Relaxed point defects in Sn3P4O14 (P21/c)

Each is one defect in a periodic cell, named by the atoms that it adds and removes. Nearby atoms may have rearranged, and its site needn't be the most stable one. Unless it was free, the lattice is the bulk crystal's, which may come from another functional.

One O vacancy (O55P16Sn12, charge -3, atomic moments summing to 0.9 μB), loosely relaxed in r2SCAN:
83
Lattice="6.4463 0 7.8622 2.719 8.8671 -7.3189 -2.719 8.8671 7.3189" pbc="T T T"
P 2.82 7.304 -4.349
O 4.596 9.944 -3.554
O 2.627 7.929 -2.994
O 2.775 12.133 -2.413
O 1.244 14.635 -1.936
Sn 3.435 9.524 -1.781
P 6.752 8.61 -1.748
P 3.57 12.864 -1.31
O 3.102 5.663 -1.151
O 5.342 8.7 -1.237
P 1.563 6.021 -0.845
O 1.486 7.511 -0.567
O 3.479 12.114 0.021
O 1.15 5.184 0.331
O 1.86 14.401 0.496
O 5.752 5.451 0.598
O 7.526 10.161 1.082
O 1.312 9.8 1.199
O 1.265 1.177 1.342
O -0.509 7.565 1.466
Sn 2.083 3.759 1.726
Sn 2.276 12.718 1.729
O 3.686 9.306 1.818
O 6.038 12.088 1.796
P 5.519 4.727 1.905
P 5.52 13.609 1.946
Sn 5.796 8.439 2.349
P 2.272 9.244 2.298
P 2.083 0.464 2.4
O 4.106 4.691 2.369
O 1.829 7.677 2.412
O 8.286 7.765 2.467
O 4.104 13.528 2.463
O 1.574 16.643 2.479
P 0.305 7.274 2.743
O 6.457 5.322 2.977
O 0.341 5.797 3.057
O 0.133 14.634 3.079
O 2.008 9.884 3.626
Sn -1.31 4.427 3.654
O 6.56 9.838 3.836
O -0.173 8.151 3.864
Sn 7.777 4.427 4.213
O 4.638 7.81 4.178
O 4.167 16.756 4.239
O 6.18 3.145 4.702
O 5.992 12.036 4.927
O -0.022 12.411 4.863
P 6.07 10.542 5.076
O 4.571 1.266 5.357
O 4.575 10.032 5.383
O 2.283 4.146 5.516
P 4.245 8.448 5.477
Sn 0.826 9.155 5.503
O 2.313 13.025 5.537
O 7.234 5.665 5.74
O 2.81 8.302 5.862
P 0.879 12.985 5.976
Sn 4.085 5.086 6.139
Sn 4.27 13.934 6.172
O 6.895 10.123 6.313
P -0.325 5.831 6.407
O 0.503 7.087 6.364
O 5.125 7.933 6.644
O 4.89 16.783 6.608
Sn -2.545 8.606 7.199
O 4.994 3.542 7.287
O 0.626 12.261 7.272
O 5.272 12.565 7.596
O 2.912 5.415 7.916
Sn 6.433 8.872 7.855
O 4.915 10.206 8.432
P 4.808 2.79 8.59
P 4.837 11.692 8.742
O 3.296 12.047 9.019
O 0.816 9.289 9.291
O 5.747 3.29 9.681
Sn 2.614 8.244 9.794
O 5.591 12.01 10.037
O 3.678 5.458 10.293
O 3.597 9.748 10.959
P 3.373 10.497 12.257
O 4.258 10.082 13.398

One interstitial Sn atom (O56P16Sn13, charge +2), loosely relaxed in r2SCAN:
85
Lattice="6.4463 0 7.8622 2.719 8.8671 -7.3189 -2.719 8.8671 7.3189" pbc="T T T"
P 2.942 7.248 -4.537
O 2.58 8.067 -3.319
O 2.732 12.39 -2.468
Sn 3.447 9.682 -2.202
O 0.801 14.508 -2.103
P 6.904 8.559 -1.765
O 0.575 10.155 -1.428
O 3.084 5.664 -1.253
O 5.444 8.539 -1.288
P 1.517 6.014 -0.898
P 1.59 14.916 -0.845
O 1.498 7.513 -0.601
O 3.372 12.293 -0.05
Sn 0.014 8.896 0.099
O 1.182 5.191 0.31
Sn 4.397 7.326 0.269
O 1.224 14.138 0.385
O 5.87 5.548 0.507
O 1.377 0.873 1.147
O 1.436 9.752 1.239
O 7.625 10.139 1.216
Sn 2.204 3.769 1.631
O -0.506 7.67 1.628
Sn 2.171 12.672 1.722
P 5.546 4.788 1.811
O 6.006 11.987 1.815
O 3.753 9.166 1.949
P 5.492 13.523 1.989
O 4.082 4.913 2.123
O 8.578 7.661 2.085
P 2.303 9.175 2.381
O 1.754 16.454 2.434
O 1.836 7.617 2.516
O 4.081 13.482 2.495
Sn 5.814 8.358 2.752
P 0.298 7.244 2.866
O 6.398 5.36 2.956
O 0.211 5.736 3.048
O 0.103 14.627 3.043
O 2.082 0.995 3.523
Sn -1.32 4.455 3.651
O 2.059 9.887 3.677
O 6.694 9.758 3.97
O -0.059 8.005 4.108
Sn 7.747 4.429 4.158
O 4.548 7.883 4.344
O 4.372 16.7 4.256
O 6.229 3.127 4.787
O -0.039 12.391 4.777
O 6.282 12.028 4.893
P 6.226 10.541 5.185
O 4.614 1.236 5.393
O 2.309 13.045 5.412
O 2.327 4.148 5.512
Sn 0.866 9.445 5.457
O 4.703 10.138 5.464
O 7.196 5.672 5.693
P 4.235 8.581 5.652
P 0.886 12.964 5.86
Sn 4.377 13.77 5.909
P 0.901 4.151 5.971
O 2.798 8.544 6.049
O 0.405 5.687 6.121
Sn 4.173 5.061 6.237
O -1.222 7.553 6.691
O 5.052 16.82 6.67
O 5.129 7.997 6.758
O 0.67 12.262 7.174
O 5.192 12.453 7.415
O 5.134 3.549 7.491
O 2.958 5.372 7.995
O 4.89 10.197 8.481
P 4.812 2.784 8.742
P 4.804 11.703 8.656
O 3.255 12.118 8.948
O 0.989 9.06 9.085
P -0.433 9.109 9.54
Sn 2.893 8.206 9.796
O 5.571 12.126 9.91
O 5.638 3.203 9.973
O 3.696 5.293 10.377
O 3.792 9.696 11.128
P 3.437 10.492 12.35
O 4.224 10.101 13.609
Sn 3.72 8.865 15.154

One interstitial Sn atom (O56P16Sn13, charge +4), loosely relaxed in r2SCAN:
85
Lattice="6.4463 0 7.8622 2.719 8.8671 -7.3189 -2.719 8.8671 7.3189" pbc="T T T"
O 2.206 7.616 -5.72
P 3.037 7.256 -4.474
O 2.718 8.097 -3.278
O 2.829 12.464 -2.528
O 0.804 14.446 -2.119
O 0.97 5.613 -2.049
Sn 3.658 9.537 -1.944
O 5.551 8.555 -1.477
O 3.3 5.5 -1.1
P 1.646 15.018 -0.978
P 1.77 5.972 -0.793
O 1.716 7.486 -0.587
Sn 0.123 8.807 -0.109
O 3.547 12.537 -0.139
O 1.402 5.197 0.442
O 1.384 14.451 0.377
Sn 8.964 8.912 0.67
O 1.444 0.858 1.065
O -0.439 7.331 1.223
O 1.311 9.735 1.189
O 7.476 10.18 1.185
Sn 2.306 12.811 1.605
O 5.975 12.142 1.744
P 5.587 4.633 1.939
Sn 2.125 3.946 2.065
O -0.75 12.032 2.194
O 4.158 4.623 2.415
O 4.12 13.744 2.366
O 1.86 16.5 2.431
P 1.929 9.267 2.501
O 3.395 9.534 2.478
P 0.215 6.995 2.552
O 1.659 7.646 2.583
O 0.303 5.526 2.889
Sn 4.978 8.112 2.879
O 6.495 5.293 3.003
O 0.266 14.629 3.096
O 2.154 1.066 3.504
O -0.656 7.622 3.648
Sn -1.277 13.342 3.649
O 1.18 9.83 3.712
O 6.248 9.537 3.854
Sn 7.793 13.217 4.195
O 3.633 8.114 4.694
Sn -0.459 9.224 4.812
O 6.322 11.918 4.752
O 6.271 3.242 4.859
O -0.001 12.297 4.888
P 6.141 10.444 5.049
O 4.737 1.296 5.305
O 2.416 4.395 5.33
O 2.434 12.847 5.41
P 4.268 17.449 5.46
O 4.629 10.3 5.586
P 1.006 4.315 5.834
O 0.448 5.859 5.929
P 3.982 8.88 5.931
P 1.027 12.873 5.88
O -2.228 10.308 6.034
Sn 4.319 5.179 6.159
O 7.053 10.017 6.212
Sn 4.308 13.82 6.216
O -1.244 7.718 6.369
O 5.161 16.88 6.579
O 5.012 8.065 6.723
O 2.811 9.231 6.85
Sn 0.966 9.965 7.051
O 0.873 11.995 7.199
O 5.137 3.564 7.438
O 5.306 12.392 7.562
O 3.054 14.162 7.919
O 3.116 5.594 7.958
O 5.051 10.097 8.601
P 4.753 2.834 8.691
P 4.931 11.609 8.79
O 1 9.19 8.946
O 3.375 11.946 9.123
P 2.824 4.821 9.226
P -0.435 9.149 9.571
O 5.6 3.178 9.928
Sn 3.311 8.028 9.881
O 3.76 5.407 10.345
O 1.892 7.937 11.457
O 4.309 9.773 11.57
P 3.494 10.672 12.56

One interstitial Sn atom (O56P16Sn13, charge -2), loosely relaxed in r2SCAN:
85
Lattice="6.4463 0 7.8622 2.719 8.8671 -7.3189 -2.719 8.8671 7.3189" pbc="T T T"
O 2.395 6.685 -4.886
O 3.328 7.661 -2.858
O 2.8 12.351 -2.477
O 1.089 14.567 -1.999
P 6.776 8.517 -1.851
Sn 3.631 9.422 -1.778
P 3.696 12.781 -1.288
O 2.921 5.456 -1.157
O 5.424 8.463 -1.177
P 1.453 5.975 -0.728
O 1.506 7.501 -0.579
Sn 0.009 8.875 -0.024
O 3.248 12.191 0.012
O 3.275 3.369 0.277
O 5.356 5.321 0.384
O 1.53 14.435 0.436
O 1.155 5.29 0.576
O 1.39 9.73 1.172
O 7.492 10.279 1.169
O 1.368 1.342 1.262
P 5.412 4.733 1.779
O 3.73 9.021 1.75
O 5.983 12.134 1.829
Sn 2.094 3.861 1.981
Sn 2.205 12.806 1.958
P 5.543 13.679 2.011
P 2.313 9.118 2.247
P 2.219 0.657 2.329
O 1.846 16.829 2.273
O 1.765 7.593 2.444
Sn 5.72 8.28 2.418
O 4.106 4.629 2.498
O 4.115 13.646 2.464
O 6.408 5.553 2.602
P 0.211 7.318 2.761
O 0.116 5.844 3.111
P 0.98 15.827 3.186
O 1.791 14.579 3.36
O 2.144 9.85 3.546
O 1.906 1.166 3.716
Sn -1.311 4.46 3.725
O -0.173 8.233 3.884
O 6.767 9.632 3.862
O 4.056 16.828 4.057
O 4.576 7.781 4.159
Sn 7.65 4.309 4.348
O 6.364 11.958 4.772
O 5.833 3.191 4.87
P 6.283 10.462 5.02
O 4.74 10.055 5.228
O -0.447 12.031 5.339
O 4.404 1.233 5.377
P 4.272 8.514 5.448
Sn 0.873 9.438 5.383
O 1.954 12.627 5.531
O 2.428 3.707 5.708
Sn 3.637 13.874 5.794
O 2.837 8.479 5.864
O 6.981 5.587 5.986
O 0.751 5.519 6.125
Sn 4.175 5.002 6.153
P 0.59 12.734 6.179
O 6.997 10.135 6.337
O 5.132 16.758 6.297
P -0.666 6.171 6.436
O -0.463 7.645 6.517
O 5.153 7.975 6.59
O 4.498 12.171 6.792
O 5.15 3.704 7.541
Sn 6.43 0.055 7.892
O 3.063 5.52 8.029
P 4.72 11.75 8.219
O 4.941 10.247 8.371
Sn 5.641 14.784 8.411
P 4.777 2.891 8.751
O 5.829 12.558 8.878
O 3.34 12.095 8.994
O 5.878 7.63 9.338
O 0.962 9.659 9.27
Sn 2.654 8.456 9.757
O 5.614 3.283 9.982
O 3.717 5.381 10.459
O 3.598 9.838 11.102
P 3.185 10.551 12.377
O 4.057 10.16 13.563

One interstitial Sn atom (O56P16Sn13, charge +1, atomic moments summing to 0.6 μB), loosely relaxed in r2SCAN:
85
Lattice="6.4463 0 7.8622 2.719 8.8671 -7.3189 -2.719 8.8671 7.3189" pbc="T T T"
O 2.262 7.58 -5.839
P 3.034 7.184 -4.567
O 2.607 7.989 -3.362
O 2.753 12.394 -2.496
Sn 3.392 9.564 -2.118
O 0.85 14.542 -2.134
P 6.887 8.644 -1.688
O 3.1 5.692 -1.283
O 5.467 8.744 -1.141
P 1.554 6.036 -0.933
P 1.645 14.918 -0.876
O 1.431 7.534 -0.672
O 3.433 12.274 -0.101
O 1.205 5.222 0.282
O 1.275 14.122 0.343
Sn 4.489 7.73 0.682
O 1.41 0.865 1.182
O 1.197 9.801 1.239
O 7.695 10.13 1.217
Sn 2.195 3.793 1.614
O -0.579 7.605 1.57
Sn 2.222 12.635 1.661
P 5.516 4.682 1.836
O 3.567 9.355 1.834
O 6.034 11.982 1.776
P 5.528 13.519 1.934
O 4.074 4.805 2.23
P 2.152 9.261 2.324
O 4.105 13.496 2.404
O 1.76 7.678 2.466
O 1.841 16.443 2.451
P 0.241 7.244 2.819
O 6.406 5.245 2.968
O 0.207 5.736 3.03
O 0.194 14.559 2.993
Sn 6.208 7.911 3.124
O 2.029 0.975 3.593
Sn -1.329 4.444 3.644
O 1.915 9.948 3.636
O 6.699 9.832 3.942
O -0.141 8.012 4.05
O 4.365 7.936 4.265
O 4.272 16.776 4.328
O 6.291 3.113 4.797
O 0.005 12.385 4.794
O 6.275 12.071 4.916
P 6.201 10.57 5.154
O 4.662 1.298 5.437
Sn 0.777 9.482 5.417
O 4.664 10.175 5.405
O 2.333 13.078 5.397
O 2.368 4.144 5.452
P 4.135 8.639 5.579
O 7.24 5.655 5.653
P 0.945 4.141 5.921
P 0.914 13.021 5.869
O 2.714 8.665 6.037
Sn 4.317 13.817 6.032
O 0.458 5.681 6.094
Sn 4.234 5.03 6.191
O 6.947 10.156 6.429
O -1.154 7.554 6.684
O 5.04 7.997 6.655
O 5.077 16.862 6.689
O 0.711 12.314 7.184
Sn -2.668 8.865 7.294
O 5.138 12.375 7.439
O 5.176 3.531 7.477
O 3.024 5.366 7.942
Sn 6.363 8.845 7.896
O 3.116 14.276 7.86
O 4.796 10.111 8.481
P 4.844 2.768 8.73
P 4.756 11.616 8.677
O 3.217 12.004 9.003
O 1.019 9.161 9.182
P -0.414 9.134 9.605
Sn 2.848 8.181 9.874
O 5.564 12.026 9.913
O 5.651 3.212 9.964
O 3.71 5.286 10.341
O 3.8 9.664 11.158
Sn 5.089 13.254 11.462
P 3.477 10.488 12.37
O 4.285 10.099 13.618

One interstitial Sn atom (O56P16Sn13, charge +3, atomic moments summing to 0.9 μB), loosely relaxed in r2SCAN:
85
Lattice="6.4463 0 7.8622 2.719 8.8671 -7.3189 -2.719 8.8671 7.3189" pbc="T T T"
P 2.95 7.248 -4.488
Sn 1.381 4.467 -3.585
O 2.641 8.071 -3.273
O 2.788 12.54 -2.481
O 0.825 14.619 -2.12
O 0.943 5.563 -1.957
Sn 3.605 9.557 -1.975
P 6.843 8.585 -1.759
O 0.614 10.05 -1.645
O 5.41 8.53 -1.349
O 3.309 5.476 -1.082
P 1.628 15.051 -0.883
P 1.8 5.949 -0.742
O 1.763 7.466 -0.601
Sn 0.138 8.752 -0.172
O 3.56 12.503 -0.115
O 1.314 14.283 0.368
O 1.443 5.206 0.512
Sn 9.004 8.891 0.628
O 1.397 9.707 1.054
O 1.355 0.896 1.161
O -0.4 7.327 1.18
O 7.533 10.201 1.257
Sn 2.308 12.778 1.595
O 5.976 12.138 1.815
O 3.685 9.229 1.938
P 5.524 13.684 1.945
P 5.571 4.504 1.974
Sn 2.113 3.861 2.056
O 8.568 7.631 2.14
P 2.226 9.169 2.227
O 1.771 7.622 2.437
O -0.796 11.774 2.421
O 4.093 13.726 2.393
O 1.771 16.461 2.425
O 4.16 4.467 2.479
P 0.251 7.133 2.545
Sn 5.3 8.122 2.841
O 6.51 5.195 2.99
O 0.245 5.692 3
O 0.149 14.615 3.076
O 2.188 0.987 3.535
O 1.772 9.937 3.469
O -0.456 8.021 3.558
O 6.298 9.744 3.82
Sn -0.219 10.021 4.048
O 3.807 8.223 4.496
O 0.101 12.347 4.821
O 6.199 3.22 4.918
O 6.324 12.043 4.885
P 6.155 10.549 5.078
O 4.562 1.304 5.414
O 2.395 4.415 5.361
O 2.477 12.83 5.497
O 4.646 10.359 5.607
P 4.015 8.892 5.821
P 0.988 4.348 5.885
P 1.063 12.836 5.96
O 0.445 5.882 6.056
Sn 4.289 5.164 6.22
Sn 4.348 13.773 6.299
O -1.255 7.697 6.65
O 5.058 8.064 6.599
O 2.791 9.125 6.682
O 5.032 16.869 6.655
Sn 0.804 9.707 6.834
O 0.795 11.927 7.181
O 5.13 3.599 7.511
O 5.396 12.397 7.797
O 3.078 5.556 7.976
O 3.005 14.029 7.952
O 5.079 10.006 8.639
P 4.767 2.848 8.761
O 0.935 9.083 8.901
P 4.937 11.495 8.895
O 3.388 11.826 9.185
P -0.47 9.107 9.566
O 5.599 3.25 9.996
Sn 3.11 8.148 9.983
O 3.71 5.43 10.382
O 3.944 9.769 11.422
O 1.706 7.93 11.548
Sn 5.072 4.475 11.552
P 3.346 10.621 12.565
O 4.106 10.268 13.849

One interstitial Sn atom (O56P16Sn13, charge -1, atomic moments summing to 0.8 μB), loosely relaxed in r2SCAN:
85
Lattice="6.4463 0 7.8622 2.719 8.8671 -7.3189 -2.719 8.8671 7.3189" pbc="T T T"
O 2.388 6.762 -4.811
O 3.481 7.6 -2.79
O 2.77 12.417 -2.465
O 0.926 14.517 -2.031
P 6.792 8.604 -1.821
Sn 3.627 9.447 -1.82
O 0.573 10.12 -1.539
O 2.947 5.436 -1.124
O 5.459 8.588 -1.125
P 1.826 15.023 -0.891
P 1.488 5.977 -0.678
O 1.538 7.506 -0.554
Sn 0.029 8.885 -0.016
O 3.339 12.308 -0.014
O 3.292 3.349 0.312
O 5.384 5.343 0.372
O 1.408 14.375 0.435
O 1.212 5.315 0.645
O 1.341 1.13 1.137
O 7.611 10.232 1.14
O 1.411 9.74 1.174
P 5.413 4.737 1.759
O 3.736 9.042 1.798
O 6.025 12.04 1.806
Sn 2.192 12.729 1.904
Sn 2.13 3.881 2.02
P 5.517 13.567 2.004
P 2.216 0.554 2.267
P 2.312 9.126 2.265
O 1.914 16.718 2.278
Sn 5.715 8.286 2.424
O 4.111 4.685 2.491
O 1.765 7.609 2.477
O 4.115 13.471 2.525
O 6.439 5.529 2.588
P 0.209 7.325 2.794
O 0.097 5.847 3.118
P 1.017 15.774 3.224
O 1.752 14.476 3.338
O 1.848 1.135 3.608
O 2.122 9.88 3.557
Sn -1.334 4.446 3.692
O 6.781 9.616 3.848
O -0.154 8.21 3.95
O 4.083 16.854 4.118
O 4.611 7.757 4.18
Sn 7.716 4.34 4.409
O 5.918 3.205 4.824
O 6.365 11.939 4.75
P 6.299 10.447 5.008
O 4.758 10.04 5.226
O 4.448 1.302 5.36
Sn 0.938 9.486 5.361
O -0.434 12.007 5.375
P 4.296 8.504 5.457
O 2.393 3.974 5.579
O 1.965 12.59 5.559
Sn 3.626 13.868 5.749
O 2.855 8.475 5.856
P 0.955 4.073 5.993
O 6.999 5.569 6.058
O 0.585 5.67 6.107
Sn 4.195 5.081 6.213
P 0.604 12.714 6.214
O 5.17 16.853 6.343
O -0.899 7.662 6.54
O 5.158 7.979 6.622
O 4.505 12.19 6.765
O 5.169 3.679 7.525
O 2.957 5.43 8.019
P 4.702 11.777 8.195
O 4.976 10.291 8.373
Sn 5.546 14.82 8.544
P 4.833 2.851 8.734
O 5.765 12.644 8.868
O 3.307 12.093 8.96
O 0.953 9.604 9.222
O 5.881 7.675 9.377
Sn 2.668 8.424 9.766
O 5.651 3.252 9.973
O 3.713 5.33 10.399
O 3.628 9.824 11.08
P 3.237 10.574 12.335
O 4.104 10.167 13.53
Sn 3.751 8.904 15.085

One interstitial P atom (O56P17Sn12, charge +1), loosely relaxed in r2SCAN:
85
Lattice="6.4463 0 7.8622 2.719 8.8671 -7.3189 -2.719 8.8671 7.3189" pbc="T T T"
Sn 2.721 8.862 -7.249
O 2.161 7.76 -5.625
P 2.962 7.258 -4.42
Sn 1.367 4.451 -3.559
O 2.633 7.978 -3.145
O 2.745 12.443 -2.566
O 0.798 5.695 -2.049
Sn 3.531 9.522 -1.901
P 6.855 8.581 -1.643
O 5.417 8.617 -1.244
O 3.121 5.772 -1.13
P 1.583 14.892 -0.921
P 1.586 6.096 -0.792
O 1.487 7.592 -0.554
O 3.484 12.296 -0.197
Sn -0.001 8.903 0.036
O 1.219 13.982 0.226
O 1.222 5.284 0.419
O 5.781 5.324 0.757
O 1.437 0.862 1.187
O 1.364 9.813 1.211
O 7.655 10.2 1.17
O -0.559 7.729 1.613
O 6.038 12.097 1.628
Sn 2.295 12.643 1.551
Sn 2.135 3.779 1.69
O 3.696 9.231 1.875
P 5.449 4.657 2.126
O 4.139 13.717 2.074
P 2.263 9.213 2.322
O 4.01 4.746 2.451
O 1.79 7.665 2.477
O 1.779 16.468 2.532
Sn 5.567 8.306 2.563
P 0.263 7.295 2.838
O 0.181 5.786 3.014
O 0.122 14.613 3.046
O 6.34 5.286 3.195
O 1.977 1.017 3.627
O 2.006 9.926 3.625
O 6.576 9.729 3.891
O -0.087 8.038 4.095
O 4.359 7.944 4.313
O 4.412 16.604 4.432
O 6.305 12.042 4.83
O 6.311 3.075 4.859
O -0.001 12.455 4.952
Sn 4.24 14.014 5.023
P 6.196 10.541 5.099
O 2.356 4.265 5.349
O 4.646 1.225 5.4
Sn 0.831 9.535 5.405
O 4.654 10.209 5.426
O 2.318 13.196 5.499
P 4.154 8.668 5.621
O 7.239 14.569 5.655
P 0.943 4.196 5.833
Sn 4.312 5.057 6.007
P 0.921 13.113 6.01
O 0.407 5.718 6.054
O 2.738 8.703 6.104
O 6.962 10.182 6.38
O 5.075 8.051 6.698
O -1.265 7.493 6.75
O 4.993 16.888 6.823
O 0.759 12.384 7.318
O 5.233 3.575 7.381
O 5.006 12.502 7.605
P 4.733 14.231 7.624
O 3.235 5.516 7.801
O 4.881 10.201 8.513
P 4.856 2.84 8.631
P 4.741 11.648 8.871
P 2.883 4.787 9.064
O 1.003 9.134 9.288
O 3.218 11.988 9.261
P -0.446 9.144 9.669
O 5.643 3.281 9.877
Sn 2.865 8.201 9.877
O 5.594 12.084 10.051
O 3.712 5.341 10.255
O 3.829 9.663 11.163
Sn 5.114 4.473 11.435
P 3.475 10.442 12.403
O 4.255 10.026 13.652

One interstitial P atom (O56P17Sn12, charge +3), loosely relaxed in r2SCAN:
85
Lattice="6.4463 0 7.8622 2.719 8.8671 -7.3189 -2.719 8.8671 7.3189" pbc="T T T"
P 2.901 7.269 -4.664
O 2.593 8.072 -3.429
O 2.686 12.462 -2.496
Sn 3.617 9.504 -2.177
O 0.795 5.712 -2.138
P 6.85 8.623 -1.929
O 5.429 8.596 -1.456
O 0.594 10.097 -1.503
O 3.132 5.808 -1.242
P 1.577 6.088 -0.874
O 1.446 7.569 -0.553
O 3.164 12.7 -0.055
Sn -0.022 8.901 0.06
O 1.279 5.223 0.32
Sn 9.012 8.912 0.429
O 5.725 5.509 0.579
P 1.7 12.387 0.616
O 1.294 0.875 1.001
O 7.477 10.179 0.979
O 1.278 9.786 1.318
Sn 2.27 3.725 1.53
O 6.011 12.142 1.616
O -0.563 7.707 1.704
P 5.471 4.754 1.87
O 8.525 7.661 1.951
O 1.936 12.519 2.069
O 4.026 4.742 2.272
O 3.528 9.459 2.271
O 1.713 16.455 2.251
O 4.3 13.818 2.381
P 2.064 9.319 2.565
O 1.699 7.722 2.747
Sn 5.333 8.23 2.687
P 0.255 7.115 2.814
O 0.294 5.619 2.941
O 0.054 14.644 2.879
O 6.333 5.352 2.996
O 2.077 0.977 3.377
Sn 3.477 12.213 3.551
O 1.6 10.01 3.819
O 6.498 9.613 3.894
Sn 7.76 4.492 4.141
O -0.319 7.627 4.245
O 4.117 7.951 4.492
O 6.27 3.156 4.762
O 6.359 11.954 4.793
O 0.031 12.526 4.753
P 6.233 10.457 5.108
O 2.355 13.363 5.209
O 4.63 1.292 5.274
P -0.821 6.684 5.436
O 7.339 14.567 5.447
O 4.702 10.205 5.527
O 2.304 4.091 5.573
P 0.872 4.306 5.814
O 0.488 5.876 5.846
P 4.093 8.723 5.783
P 0.952 13.201 5.776
Sn 4.321 5.058 6.017
Sn 0.832 9.86 5.968
Sn 4.379 14.171 6.327
O 2.729 8.976 6.368
O -1.271 7.55 6.545
O 5.036 16.84 6.485
O 5.018 8.015 6.795
O 0.92 12.335 7.03
O 5.223 3.632 7.389
O 5.202 12.574 7.512
O 3.085 5.553 7.761
O 4.903 10.241 8.419
P 4.793 2.806 8.564
P 4.79 11.731 8.7
O 0.908 9.099 8.831
O 3.244 12.084 8.987
P 2.95 4.872 9.087
P -0.495 9.109 9.388
Sn 2.842 8.316 9.66
O 5.641 3.057 9.833
O 5.561 12.09 9.963
O 4.004 5.397 10.084
O 3.836 9.732 11.039
Sn 5.105 4.287 11.316
O 1.648 7.918 11.399
P 3.456 10.515 12.264
O 4.232 10.084 13.525

One interstitial P atom (O56P17Sn12, charge +5), loosely relaxed in r2SCAN:
85
Lattice="6.4463 0 7.8622 2.719 8.8671 -7.3189 -2.719 8.8671 7.3189" pbc="T T T"
O 2.362 7.835 -5.918
P 3.019 7.401 -4.559
O 2.444 8.21 -3.435
O 4.733 9.913 -3.434
O 2.735 12.167 -2.538
O 0.851 14.327 -2.093
Sn 3.114 9.543 -1.924
P 6.969 8.854 -1.616
P 3.638 12.782 -1.402
O 3.054 5.835 -1.239
P 1.49 6.068 -0.945
P 1.729 14.755 -0.907
O 1.343 7.533 -0.611
O 5.738 8.999 -0.607
O 7.825 8.31 -0.28
O 3.493 3.631 -0.08
O 3.313 12.1 -0.098
O 1.09 5.145 0.183
O 1.342 14.16 0.406
P 6.576 8.682 0.808
O 1.534 9.568 1.085
O 7.156 10.045 1.311
O 1.607 1.099 1.356
Sn 2.224 4.019 1.573
P 5.879 5.22 1.615
Sn 2.202 12.638 1.724
O 3.79 8.613 1.816
O 5.793 12.056 1.754
O 4.461 5.74 1.978
P 5.43 13.645 1.952
P 2.31 8.85 2.198
O 1.727 7.359 2.346
O 3.99 13.726 2.348
O 1.847 16.639 2.541
P 2.392 0.438 2.564
P 0.191 7.096 2.792
O 0.041 5.589 2.926
O 6.615 5.82 2.906
Sn 5.12 7.562 2.958
O 0.223 14.778 2.977
O 2.198 9.599 3.495
Sn -1.258 13.452 3.588
O 6.239 9.094 3.776
O -0.021 7.842 4.071
Sn 7.777 13.112 4.175
O 6.309 11.549 4.506
O 4.007 7.521 4.599
O 4.248 16.742 4.625
O 6.458 3.157 4.723
O 0.051 12.543 4.817
P 6.054 10.124 4.92
Sn 0.834 9.524 5.136
O 4.758 1.417 5.412
O 4.524 9.932 5.356
O 2.352 13.302 5.448
O 2.36 3.875 5.516
O 7.195 5.761 5.605
Sn 4.405 13.815 5.743
P 3.923 8.503 5.805
O -2.143 10.273 5.923
P 0.933 13.199 5.903
O 0.493 5.468 6.02
Sn 4.133 4.93 6.167
O 2.51 8.682 6.232
O 6.898 9.801 6.168
O -0.931 7.437 6.506
O 4.83 7.971 6.908
Sn -2.024 8.843 7.307
O 5.244 12.416 7.261
O 4.95 3.293 7.385
O 3.676 14.725 7.68
Sn 6.338 8.858 7.935
O 3.075 5.469 7.983
O 4.872 10.32 8.577
P 4.863 11.854 8.589
P 4.541 2.776 8.712
O 3.346 12.514 8.936
O 5.8 7.657 9.487
O 1.128 9.325 9.55
O 5.645 12.364 9.809
O 5.497 3.053 9.853
Sn 2.965 8.246 9.872
O 3.631 5.219 10.432
O 3.983 9.571 11.353
P 3.641 10.571 12.412

One interstitial P atom (O56P17Sn12, charge -1), loosely relaxed in r2SCAN:
85
Lattice="6.4463 0 7.8622 2.719 8.8671 -7.3189 -2.719 8.8671 7.3189" pbc="T T T"
P 2.824 7.422 -4.132
O 2.684 8.067 -2.789
O 2.61 12.388 -2.485
P 6.823 8.541 -1.689
Sn 3.604 9.652 -1.728
O 5.388 8.585 -1.26
P 3.503 12.908 -1.333
O 3.08 5.71 -1.192
P 1.539 6.009 -0.839
O 1.413 7.495 -0.609
O 3.092 12.314 -0.019
P 0.525 14.881 0.2
Sn -0.013 17.516 0.17
O 1.223 5.171 0.367
O 5.753 5.375 0.66
O 1.379 9.71 1.074
O 7.612 10.127 1.111
O 1.642 14.443 1.209
O 1.347 0.904 1.258
O -0.497 7.479 1.36
O 3.781 9.05 1.472
Sn 2.194 3.698 1.616
O 5.995 11.969 1.717
P 5.51 13.506 1.891
P 5.473 4.656 1.956
Sn 2.244 12.603 1.982
P 2.396 9.062 2.051
O 1.919 7.503 2.172
P 2.17 0.364 2.444
O 4.037 4.639 2.373
Sn 5.697 8.295 2.435
O 4.145 13.469 2.501
P 0.397 7.173 2.569
O 8.367 8.046 2.682
O 1.621 16.598 2.703
O 0.347 5.679 2.892
O 6.327 5.269 3.082
O -0.062 14.779 3.245
O 2.301 9.73 3.386
Sn -1.277 4.467 3.504
O 1.911 1.16 3.698
O 0.081 8.083 3.707
O 6.529 9.835 3.775
Sn 7.725 4.417 4.248
O 4.451 7.949 4.176
O 4.329 16.662 4.334
O -1.587 6.113 4.684
O 6.308 12.096 4.823
O 0.038 12.475 4.79
O 6.299 3.013 4.865
P 6.167 10.586 5.023
Sn 0.863 9.542 5.121
O 4.625 10.214 5.347
O 4.619 1.202 5.433
O 2.349 13.176 5.44
P 4.145 8.652 5.473
O 2.231 3.832 5.624
O 7.147 5.589 5.808
O 2.708 8.62 5.897
P 0.925 13.074 5.903
O 0.523 5.619 6.021
P -0.815 6.505 5.96
Sn 4.048 4.951 6.113
O -0.324 7.901 6.197
Sn 4.294 13.942 6.249
O 6.936 10.133 6.274
O 5.013 8.043 6.597
O 4.943 16.778 6.741
O 0.731 12.302 7.185
O 5.099 3.567 7.413
O 5.093 12.306 7.45
Sn 6.398 8.865 7.794
O 2.874 5.333 7.876
P 4.806 2.749 8.645
O 4.919 10.117 8.61
P 4.784 11.625 8.75
O 3.254 11.977 9.118
O 0.9 9.169 9.362
O 5.641 3.181 9.863
Sn 2.776 8.21 9.906
O 5.596 12.152 9.946
O 3.787 5.3 10.178
O 3.825 9.567 11.254
P 3.464 10.383 12.473
O 4.198 9.99 13.745
